Relaxed surfaces of Ti5B8Pt2 (P-3m1)

Miller indices refer to the conventional cell with roughly a = 3.0 Å, c = 19.4 Å. A slab's termination, or an adsorbate's site, needn't be the most stable one. Unless it was free, the lattice is the bulk crystal's, which may come from another functional.

A (0001) slab (8 B, 2 Pt and 5 Ti atoms), relaxed in r2SCAN:
15
Lattice="2.9946 0 0 -1.4973 2.5934 0 0 0 31.6686" pbc="T T F"
Pt 1.497 0.864 7.398
Ti 0 0 9.392
B 1.497 0.864 10.982
B 0 1.729 10.964
Ti 0 0 12.592
B 1.497 0.864 14.216
B 0 1.729 14.212
Ti 0 0 15.834
B 1.497 0.864 17.456
B 0 1.729 17.453
Ti 0 0 19.077
B 1.497 0.864 20.704
B 0 1.729 20.686
Ti 0 0 22.276
Pt 0 1.729 24.271

A (0001) slab with H added as an adsorbate (56 B, 1 H, 14 Pt and 35 Ti atoms), relaxed in r2SCAN with the first 56 atoms held:
106
Lattice="-1.4973 7.7802 0 -7.4865 2.5934 0 0 0 31.6686" pbc="T T F"
Pt -1.497 0.864 6.148
Pt -5.989 3.458 6.148
Pt -2.995 3.458 6.148
Pt -7.487 6.051 6.148
Pt -4.492 6.051 6.148
Pt -1.497 6.051 6.148
Pt -5.989 8.645 6.148
Ti 0 0 8.142
Ti -4.492 2.593 8.142
Ti -1.497 2.593 8.142
Ti -5.989 5.187 8.142
Ti -2.995 5.187 8.142
Ti -7.487 7.78 8.142
Ti -4.492 7.78 8.142
B -1.497 0.864 9.732
B -2.995 1.729 9.714
B -5.989 3.458 9.732
B -2.995 3.458 9.732
B -7.487 4.322 9.714
B -4.492 4.322 9.714
B -1.497 4.322 9.714
B -7.487 6.051 9.732
B -4.492 6.051 9.732
B -1.497 6.051 9.732
B -5.989 6.916 9.714
B -2.995 6.916 9.714
B -5.989 8.645 9.732
B -7.487 9.509 9.714
Ti 0 0 11.342
Ti -4.492 2.593 11.342
Ti -1.497 2.593 11.342
Ti -5.989 5.187 11.342
Ti -2.995 5.187 11.342
Ti -7.487 7.78 11.342
Ti -4.492 7.78 11.342
B -1.497 0.864 12.966
B -2.995 1.729 12.962
B -5.989 3.458 12.966
B -2.995 3.458 12.966
B -7.487 4.322 12.962
B -4.492 4.322 12.962
B -1.497 4.322 12.962
B -7.487 6.051 12.966
B -4.492 6.051 12.966
B -1.497 6.051 12.966
B -5.989 6.916 12.962
B -2.995 6.916 12.962
B -5.989 8.645 12.966
B -7.487 9.509 12.962
Ti 0 0 14.584
Ti -4.492 2.593 14.584
Ti -1.497 2.593 14.584
Ti -5.989 5.187 14.584
Ti -2.995 5.187 14.584
Ti -7.487 7.78 14.584
Ti -4.492 7.78 14.584
B -1.497 0.864 16.205
B -2.995 1.729 16.202
B -5.99 3.458 16.205
B -2.995 3.458 16.204
B -7.487 4.322 16.202
B -4.492 4.322 16.202
B -1.497 4.322 16.202
B -7.487 6.051 16.204
B -4.492 6.051 16.204
B -1.497 6.052 16.205
B -5.989 6.916 16.202
B -2.994 6.916 16.202
B -5.989 8.645 16.204
B -7.487 9.509 16.202
Ti 0 0 17.829
Ti -4.494 2.593 17.824
Ti -1.496 2.592 17.824
Ti -5.99 5.185 17.824
Ti -2.994 5.189 17.824
Ti -7.487 7.782 17.824
Ti -4.49 7.78 17.824
B -2.993 1.728 19.429
B -2.995 3.458 19.442
B -7.487 4.32 19.443
B -4.494 4.322 19.429
B -1.497 4.324 19.429
B -7.487 6.051 19.449
B -4.491 6.051 19.449
B -5.989 6.916 19.429
B -2.992 6.916 19.443
B -5.989 8.645 19.449
B -7.488 9.511 19.443
B -1.495 0.863 19.459
B -5.992 3.457 19.459
B -1.497 6.054 19.459
Ti -4.479 2.595 21.015
Ti -1.506 2.604 21.015
Ti -5.985 5.193 21.019
Ti -2.999 5.175 21.015
Ti -7.483 7.774 21.019
Ti -4.499 7.781 21.019
Ti 0 0 21.058
Pt -2.943 1.7 23.01
Pt -4.543 4.292 23.01
Pt -1.498 4.381 23.01
Pt -7.521 4.486 23.049
Pt -3.119 6.804 23.049
Pt -5.989 6.916 23.027
Pt -7.328 9.458 23.049
H 0 0 23.271

A (0001) slab with H added as an adsorbate (56 B, 1 H, 14 Pt and 35 Ti atoms), relaxed in r2SCAN with the first 56 atoms held:
106
Lattice="-1.4973 7.7802 0 -7.4865 2.5934 0 0 0 31.6686" pbc="T T F"
Pt -1.497 0.864 6.148
Pt -5.989 3.458 6.148
Pt -2.995 3.458 6.148
Pt -7.487 6.051 6.148
Pt -4.492 6.051 6.148
Pt -1.497 6.051 6.148
Pt -5.989 8.645 6.148
Ti 0 0 8.142
Ti -4.492 2.593 8.142
Ti -1.497 2.593 8.142
Ti -5.989 5.187 8.142
Ti -2.995 5.187 8.142
Ti -7.487 7.78 8.142
Ti -4.492 7.78 8.142
B -1.497 0.864 9.732
B -2.995 1.729 9.714
B -5.989 3.458 9.732
B -2.995 3.458 9.732
B -7.487 4.322 9.714
B -4.492 4.322 9.714
B -1.497 4.322 9.714
B -7.487 6.051 9.732
B -4.492 6.051 9.732
B -1.497 6.051 9.732
B -5.989 6.916 9.714
B -2.995 6.916 9.714
B -5.989 8.645 9.732
B -7.487 9.509 9.714
Ti 0 0 11.342
Ti -4.492 2.593 11.342
Ti -1.497 2.593 11.342
Ti -5.989 5.187 11.342
Ti -2.995 5.187 11.342
Ti -7.487 7.78 11.342
Ti -4.492 7.78 11.342
B -1.497 0.864 12.966
B -2.995 1.729 12.962
B -5.989 3.458 12.966
B -2.995 3.458 12.966
B -7.487 4.322 12.962
B -4.492 4.322 12.962
B -1.497 4.322 12.962
B -7.487 6.051 12.966
B -4.492 6.051 12.966
B -1.497 6.051 12.966
B -5.989 6.916 12.962
B -2.995 6.916 12.962
B -5.989 8.645 12.966
B -7.487 9.509 12.962
Ti 0 0 14.584
Ti -4.492 2.593 14.584
Ti -1.497 2.593 14.584
Ti -5.989 5.187 14.584
Ti -2.995 5.187 14.584
Ti -7.487 7.78 14.584
Ti -4.492 7.78 14.584
B -1.497 0.864 16.204
B -2.995 1.729 16.201
B -5.989 3.458 16.204
B -2.995 3.458 16.204
B -7.487 4.322 16.201
B -4.492 4.322 16.201
B -1.497 4.322 16.202
B -7.487 6.051 16.204
B -4.492 6.051 16.204
B -1.497 6.051 16.204
B -5.989 6.916 16.202
B -2.995 6.916 16.201
B -5.989 8.645 16.204
B -7.487 9.509 16.202
Ti -0.002 0 17.825
Ti -4.492 2.592 17.823
Ti -1.497 2.592 17.825
Ti -5.99 5.188 17.823
Ti -2.993 5.187 17.823
Ti -7.487 7.78 17.823
Ti -4.491 7.782 17.825
B -2.995 1.727 19.437
B -5.992 3.46 19.445
B -2.995 3.455 19.445
B -7.488 4.324 19.437
B -4.492 4.322 19.426
B -1.496 4.321 19.431
B -4.489 6.053 19.445
B -5.989 6.917 19.431
B -2.992 6.916 19.437
B -7.488 9.509 19.431
B -1.497 0.864 19.461
B -7.487 6.052 19.451
B -1.496 6.051 19.451
B -5.99 8.644 19.451
Ti -7.474 2.592 21.029
Ti -4.503 2.597 21.008
Ti -1.502 2.604 21.029
Ti -5.98 5.195 21.008
Ti -2.992 5.175 21.008
Ti -7.487 7.78 21.034
Ti -4.499 7.77 21.029
Pt -4.492 4.322 23.009
Pt -1.493 4.268 23.016
Pt -5.944 6.947 23.016
Pt -7.536 9.533 23.016
Pt -3.157 1.748 23.05
Pt -7.388 4.453 23.05
Pt -2.93 6.765 23.05
H -1.497 0.864 23.153

A (0001) slab with H added as an adsorbate (56 B, 1 H, 14 Pt and 35 Ti atoms), relaxed in r2SCAN with the first 56 atoms held:
106
Lattice="-1.4973 7.7802 0 -7.4865 2.5934 0 0 0 31.6686" pbc="T T F"
Pt -1.497 0.864 6.148
Pt -5.989 3.458 6.148
Pt -2.995 3.458 6.148
Pt -7.487 6.051 6.148
Pt -4.492 6.051 6.148
Pt -1.497 6.051 6.148
Pt -5.989 8.645 6.148
Ti 0 0 8.142
Ti -4.492 2.593 8.142
Ti -1.497 2.593 8.142
Ti -5.989 5.187 8.142
Ti -2.995 5.187 8.142
Ti -7.487 7.78 8.142
Ti -4.492 7.78 8.142
B -1.497 0.864 9.732
B -2.995 1.729 9.714
B -5.989 3.458 9.732
B -2.995 3.458 9.732
B -7.487 4.322 9.714
B -4.492 4.322 9.714
B -1.497 4.322 9.714
B -7.487 6.051 9.732
B -4.492 6.051 9.732
B -1.497 6.051 9.732
B -5.989 6.916 9.714
B -2.995 6.916 9.714
B -5.989 8.645 9.732
B -7.487 9.509 9.714
Ti 0 0 11.342
Ti -4.492 2.593 11.342
Ti -1.497 2.593 11.342
Ti -5.989 5.187 11.342
Ti -2.995 5.187 11.342
Ti -7.487 7.78 11.342
Ti -4.492 7.78 11.342
B -1.497 0.864 12.966
B -2.995 1.729 12.962
B -5.989 3.458 12.966
B -2.995 3.458 12.966
B -7.487 4.322 12.962
B -4.492 4.322 12.962
B -1.497 4.322 12.962
B -7.487 6.051 12.966
B -4.492 6.051 12.966
B -1.497 6.051 12.966
B -5.989 6.916 12.962
B -2.995 6.916 12.962
B -5.989 8.645 12.966
B -7.487 9.509 12.962
Ti 0 0 14.584
Ti -4.492 2.593 14.584
Ti -1.497 2.593 14.584
Ti -5.989 5.187 14.584
Ti -2.995 5.187 14.584
Ti -7.487 7.78 14.584
Ti -4.492 7.78 14.584
B -1.497 0.864 16.205
B -2.995 1.729 16.202
B -5.989 3.458 16.206
B -2.995 3.458 16.206
B -7.486 4.322 16.201
B -4.492 4.322 16.202
B -1.497 4.322 16.202
B -7.486 6.051 16.205
B -4.492 6.051 16.206
B -1.497 6.051 16.206
B -5.989 6.916 16.202
B -2.994 6.916 16.202
B -5.989 8.645 16.206
B -7.486 9.509 16.202
Ti -7.485 2.592 17.822
Ti -4.491 2.594 17.828
Ti -1.498 2.593 17.822
Ti -5.989 5.188 17.822
Ti -2.994 5.187 17.828
Ti -7.487 7.78 17.828
Ti -4.492 7.779 17.828
B -2.994 1.728 19.441
B -7.486 4.322 19.423
B -4.492 4.323 19.44
B -1.497 4.321 19.44
B -5.989 6.916 19.441
B -2.993 6.915 19.44
B -7.486 9.509 19.441
B -1.496 0.865 19.458
B -5.99 3.458 19.457
B -2.993 3.457 19.463
B -7.486 6.049 19.457
B -4.493 6.05 19.463
B -1.497 6.052 19.463
B -5.989 8.644 19.46
Ti -7.487 2.61 21.033
Ti -4.494 2.594 21.03
Ti -1.482 2.586 21.033
Ti -6.003 5.177 21.035
Ti -2.994 5.186 21.028
Ti -7.486 7.777 21.031
Ti -4.489 7.781 21.032
Pt -3.004 1.743 23.036
Pt -4.493 4.326 23.033
Pt -1.489 4.322 23.032
Pt -5.978 6.915 23.036
Pt -2.998 6.908 23.034
Pt -7.485 9.502 23.035
Pt -7.504 4.304 23.069
H -7.533 4.271 24.702

A (0001) slab with OH added as an adsorbate (56 B, 1 H, 1 O, 14 Pt and 35 Ti atoms), relaxed in r2SCAN with the first 56 atoms held:
107
Lattice="-1.4973 7.7802 0 -7.4865 2.5934 0 0 0 31.6686" pbc="T T F"
Pt -1.497 0.864 6.148
Pt -5.989 3.458 6.148
Pt -2.995 3.458 6.148
Pt -7.487 6.051 6.148
Pt -4.492 6.051 6.148
Pt -1.497 6.051 6.148
Pt -5.989 8.645 6.148
Ti 0 0 8.142
Ti -4.492 2.593 8.142
Ti -1.497 2.593 8.142
Ti -5.989 5.187 8.142
Ti -2.995 5.187 8.142
Ti -7.487 7.78 8.142
Ti -4.492 7.78 8.142
B -1.497 0.864 9.732
B -2.995 1.729 9.714
B -5.989 3.458 9.732
B -2.995 3.458 9.732
B -7.487 4.322 9.714
B -4.492 4.322 9.714
B -1.497 4.322 9.714
B -7.487 6.051 9.732
B -4.492 6.051 9.732
B -1.497 6.051 9.732
B -5.989 6.916 9.714
B -2.995 6.916 9.714
B -5.989 8.645 9.732
B -7.487 9.509 9.714
Ti 0 0 11.342
Ti -4.492 2.593 11.342
Ti -1.497 2.593 11.342
Ti -5.989 5.187 11.342
Ti -2.995 5.187 11.342
Ti -7.487 7.78 11.342
Ti -4.492 7.78 11.342
B -1.497 0.864 12.966
B -2.995 1.729 12.962
B -5.989 3.458 12.966
B -2.995 3.458 12.966
B -7.487 4.322 12.962
B -4.492 4.322 12.962
B -1.497 4.322 12.962
B -7.487 6.051 12.966
B -4.492 6.051 12.966
B -1.497 6.051 12.966
B -5.989 6.916 12.962
B -2.995 6.916 12.962
B -5.989 8.645 12.966
B -7.487 9.509 12.962
Ti 0 0 14.584
Ti -4.492 2.593 14.584
Ti -1.497 2.593 14.584
Ti -5.989 5.187 14.584
Ti -2.995 5.187 14.584
Ti -7.487 7.78 14.584
Ti -4.492 7.78 14.584
B -1.498 0.865 16.204
B -2.995 1.729 16.202
B -5.989 3.458 16.205
B -2.995 3.458 16.205
B -7.487 4.323 16.201
B -4.492 4.323 16.201
B -1.497 4.322 16.201
B -7.486 6.051 16.205
B -4.492 6.052 16.205
B -1.497 6.051 16.205
B -5.989 6.916 16.201
B -2.995 6.916 16.201
B -5.989 8.645 16.206
B -7.486 9.509 16.201
Ti 0 0 17.822
Ti -4.49 2.595 17.828
Ti -1.499 2.595 17.825
Ti -5.989 5.188 17.824
Ti -2.995 5.186 17.826
Ti -7.487 7.78 17.827
Ti -4.493 7.78 17.825
B -2.995 1.729 19.442
B -7.487 4.323 19.426
B -4.492 4.325 19.443
B -1.499 4.322 19.442
B -5.989 6.916 19.441
B -2.995 6.916 19.427
B -7.486 9.51 19.433
B -1.499 0.865 19.451
B -5.99 3.46 19.453
B -2.994 3.46 19.466
B -7.486 6.051 19.454
B -4.493 6.051 19.461
B -1.498 6.051 19.454
B -5.988 8.645 19.46
Ti -0.007 0.004 21.006
Ti -4.496 2.597 21.022
Ti -1.476 2.591 21.03
Ti -6.014 5.177 21.039
Ti -3 5.211 21.041
Ti -7.487 7.782 21.023
Ti -4.477 7.765 21.032
Pt -3.04 1.791 23.02
Pt -7.525 4.237 23.041
Pt -4.491 4.345 23.033
Pt -1.487 4.31 23.033
Pt -5.982 6.913 23.035
Pt -2.978 6.993 23.041
Pt -7.465 9.463 23.012
O -0.71 0.411 24.836
H -1.407 0.831 25.351

A (0001) slab with OH added as an adsorbate (56 B, 1 H, 1 O, 14 Pt and 35 Ti atoms), relaxed in r2SCAN with the first 56 atoms held:
107
Lattice="-1.4973 7.7802 0 -7.4865 2.5934 0 0 0 31.6686" pbc="T T F"
Pt -1.497 0.864 6.148
Pt -5.989 3.458 6.148
Pt -2.995 3.458 6.148
Pt -7.487 6.051 6.148
Pt -4.492 6.051 6.148
Pt -1.497 6.051 6.148
Pt -5.989 8.645 6.148
Ti 0 0 8.142
Ti -4.492 2.593 8.142
Ti -1.497 2.593 8.142
Ti -5.989 5.187 8.142
Ti -2.995 5.187 8.142
Ti -7.487 7.78 8.142
Ti -4.492 7.78 8.142
B -1.497 0.864 9.732
B -2.995 1.729 9.714
B -5.989 3.458 9.732
B -2.995 3.458 9.732
B -7.487 4.322 9.714
B -4.492 4.322 9.714
B -1.497 4.322 9.714
B -7.487 6.051 9.732
B -4.492 6.051 9.732
B -1.497 6.051 9.732
B -5.989 6.916 9.714
B -2.995 6.916 9.714
B -5.989 8.645 9.732
B -7.487 9.509 9.714
Ti 0 0 11.342
Ti -4.492 2.593 11.342
Ti -1.497 2.593 11.342
Ti -5.989 5.187 11.342
Ti -2.995 5.187 11.342
Ti -7.487 7.78 11.342
Ti -4.492 7.78 11.342
B -1.497 0.864 12.966
B -2.995 1.729 12.962
B -5.989 3.458 12.966
B -2.995 3.458 12.966
B -7.487 4.322 12.962
B -4.492 4.322 12.962
B -1.497 4.322 12.962
B -7.487 6.051 12.966
B -4.492 6.051 12.966
B -1.497 6.051 12.966
B -5.989 6.916 12.962
B -2.995 6.916 12.962
B -5.989 8.645 12.966
B -7.487 9.509 12.962
Ti 0 0 14.584
Ti -4.492 2.593 14.584
Ti -1.497 2.593 14.584
Ti -5.989 5.187 14.584
Ti -2.995 5.187 14.584
Ti -7.487 7.78 14.584
Ti -4.492 7.78 14.584
B -1.497 0.865 16.205
B -2.995 1.729 16.202
B -5.989 3.458 16.206
B -2.995 3.458 16.206
B -7.487 4.323 16.202
B -4.492 4.323 16.202
B -1.497 4.323 16.202
B -7.486 6.051 16.206
B -4.492 6.051 16.206
B -1.497 6.051 16.206
B -5.99 6.916 16.202
B -2.995 6.916 16.201
B -5.99 8.645 16.206
B -7.487 9.509 16.202
Ti -7.485 2.594 17.824
Ti -4.492 2.595 17.828
Ti -1.498 2.595 17.825
Ti -5.988 5.186 17.827
Ti -2.996 5.186 17.827
Ti -7.487 7.78 17.828
Ti -4.494 7.779 17.824
B -1.498 0.865 19.447
B -2.996 1.73 19.431
B -7.487 4.323 19.431
B -4.492 4.323 19.448
B -1.499 4.323 19.441
B -5.99 6.915 19.44
B -2.995 6.916 19.429
B -7.486 9.511 19.44
B -5.989 3.459 19.462
B -2.996 3.459 19.464
B -7.487 6.051 19.457
B -4.492 6.051 19.462
B -1.498 6.051 19.456
B -5.99 8.646 19.457
Ti -4.476 2.585 21.043
Ti -1.497 2.589 21.016
Ti -6.006 5.177 21.043
Ti -2.995 5.212 21.045
Ti -7.488 7.78 21.028
Ti -4.488 7.781 21.013
Ti -1.503 7.781 21.012
Pt -2.984 1.735 23.026
Pt -7.486 4.297 23.026
Pt -4.485 4.328 23.042
Pt -1.481 4.299 23.032
Pt -5.988 6.94 23.031
Pt -3.008 6.968 23.027
Pt -7.512 9.497 23.031
O -1.483 0.818 24.716
H -1.456 0.701 25.672

A (0001) slab with OH added as an adsorbate (56 B, 1 H, 1 O, 14 Pt and 35 Ti atoms), relaxed in r2SCAN with the first 56 atoms held:
107
Lattice="-1.4973 7.7802 0 -7.4865 2.5934 0 0 0 31.6686" pbc="T T F"
Pt -1.497 0.864 6.148
Pt -5.989 3.458 6.148
Pt -2.995 3.458 6.148
Pt -7.487 6.051 6.148
Pt -4.492 6.051 6.148
Pt -1.497 6.051 6.148
Pt -5.989 8.645 6.148
Ti 0 0 8.142
Ti -4.492 2.593 8.142
Ti -1.497 2.593 8.142
Ti -5.989 5.187 8.142
Ti -2.995 5.187 8.142
Ti -7.487 7.78 8.142
Ti -4.492 7.78 8.142
B -1.497 0.864 9.732
B -2.995 1.729 9.714
B -5.989 3.458 9.732
B -2.995 3.458 9.732
B -7.487 4.322 9.714
B -4.492 4.322 9.714
B -1.497 4.322 9.714
B -7.487 6.051 9.732
B -4.492 6.051 9.732
B -1.497 6.051 9.732
B -5.989 6.916 9.714
B -2.995 6.916 9.714
B -5.989 8.645 9.732
B -7.487 9.509 9.714
Ti 0 0 11.342
Ti -4.492 2.593 11.342
Ti -1.497 2.593 11.342
Ti -5.989 5.187 11.342
Ti -2.995 5.187 11.342
Ti -7.487 7.78 11.342
Ti -4.492 7.78 11.342
B -1.497 0.864 12.966
B -2.995 1.729 12.962
B -5.989 3.458 12.966
B -2.995 3.458 12.966
B -7.487 4.322 12.962
B -4.492 4.322 12.962
B -1.497 4.322 12.962
B -7.487 6.051 12.966
B -4.492 6.051 12.966
B -1.497 6.051 12.966
B -5.989 6.916 12.962
B -2.995 6.916 12.962
B -5.989 8.645 12.966
B -7.487 9.509 12.962
Ti 0 0 14.584
Ti -4.492 2.593 14.584
Ti -1.497 2.593 14.584
Ti -5.989 5.187 14.584
Ti -2.995 5.187 14.584
Ti -7.487 7.78 14.584
Ti -4.492 7.78 14.584
B -1.497 0.864 16.204
B -2.995 1.729 16.201
B -5.989 3.458 16.204
B -2.995 3.458 16.205
B -7.486 4.322 16.2
B -4.492 4.322 16.201
B -1.497 4.322 16.201
B -7.486 6.051 16.204
B -4.491 6.051 16.205
B -1.497 6.051 16.205
B -5.989 6.916 16.201
B -2.994 6.916 16.201
B -5.989 8.645 16.205
B -7.486 9.509 16.201
Ti -4.49 2.594 17.827
Ti -1.498 2.593 17.82
Ti -5.988 5.188 17.82
Ti -2.994 5.186 17.828
Ti -7.487 7.781 17.827
Ti -4.491 7.779 17.827
Ti -8.982 10.372 17.82
B -2.993 1.729 19.438
B -7.486 4.322 19.414
B -4.492 4.323 19.437
B -1.497 4.32 19.44
B -5.988 6.915 19.439
B -2.992 6.915 19.437
B -7.486 9.509 19.438
B -1.495 0.865 19.45
B -5.989 3.458 19.45
B -2.992 3.456 19.463
B -7.486 6.05 19.452
B -4.492 6.05 19.462
B -1.496 6.052 19.461
B -5.988 8.644 19.457
Ti -7.487 2.626 21.024
Ti -4.491 2.595 21.024
Ti -1.466 2.575 21.031
Ti -6.016 5.168 21.03
Ti -2.996 5.188 21.026
Ti -7.485 7.78 21.026
Ti -4.488 7.779 21.024
Pt -3.028 1.753 23.031
Pt -7.492 4.322 23.035
Pt -4.479 4.321 23.028
Pt -1.492 4.332 23.03
Pt -5.949 6.928 23.031
Pt -2.994 6.897 23.026
Pt -7.496 9.472 23.026
O -7.409 4.111 25.074
H -7.765 4.887 25.521
